Relaxed crystal structures

SrNb2V2O11 (Cm), relaxed in r2SCAN:
{"group": "Cm", "cell": {"a": 9.524, "b": 5.552, "c": 9.503, "beta": 109.21}, "sites": [["Sr", "2a", 0, 0, 0], ["Nb", "2a", 0.0863, 0, 0.3896], ["Nb", "2a", 0.827, 0, 0.6116], ["V", "2a", 0.366, 0, 0.1851], ["V", "2a", 0.5735, 0, 0.8156], ["O", "2a", 0.2328, 0, 0.2717], ["O", "2a", 0.2718, 0, 1.0065], ["O", "2a", 0.5984, 0, -0.0058], ["O", "2a", 0.7466, 0, 0.7897], ["O", "2a", 0.9266, 0, 0.4685], ["O", "4b", 0.1918, 0.2505, 0.5165], ["O", "4b", 0.4746, 0.2593, 0.2262], ["O", "4b", 0.4743, 0.2592, 0.7444]]}

K3YV2O8 (P-3m1), relaxed in r2SCAN:
{"group": "P-3m1", "cell": {"a": 5.919, "c": 7.525}, "sites": [["Y", "1a", 0, 0, 0], ["K", "1b", 0, 0, 0.5], ["K", "2d", "1/3", "2/3", 0.8179], ["V", "2d", "1/3", "2/3", 0.2608], ["O", "2d", "1/3", "2/3", 0.4793], ["O", "6i", 0.1751, 0.8249, 0.1789]]}

K2NaVO4 (I-4), relaxed in r2SCAN:
{"group": "I-4", "cell": {"a": 6.084, "c": 7.172}, "sites": [["V", "2a", 0, 0, 0], ["K", "2b", 0, 0, 0.5], ["Na", "2c", 0, 0.5, 0.25], ["K", "2d", 0, 0.5, 0.75], ["O", "8g", 0.1406, 0.186, 0.135]]}

KMgVO4 (P63), relaxed in r2SCAN:
{"group": "P6_3", "cell": {"a": 5.395, "c": 9.294}, "sites": [["K", "2a", 0, 0, 0.25], ["Mg", "2b", "1/3", "2/3", 0.0566], ["V", "2b", "1/3", "2/3", 0.4462], ["O", "2b", "1/3", "2/3", 0.2631], ["O", "6c", 0.6622, 0.6322, 1.0032]]}

K2NaVO4 (P21/m), relaxed in r2SCAN:
{"group": "P2_1/m", "cell": {"a": 5.743, "b": 5.818, "c": 7.739, "beta": 86.41}, "sites": [["V", "2e", 0.2271, 0.25, 0.2638], ["Na", "2e", 0.6459, 0.25, 0.0181], ["K", "2e", 0.8237, 0.75, 0.1811], ["K", "2e", 0.7054, 0.25, 0.5018], ["O", "2e", 0.1944, 0.25, 0.4844], ["O", "2e", 0.9607, 0.25, 0.1739], ["O", "4f", 0.3872, 0.0145, 0.1959]]}
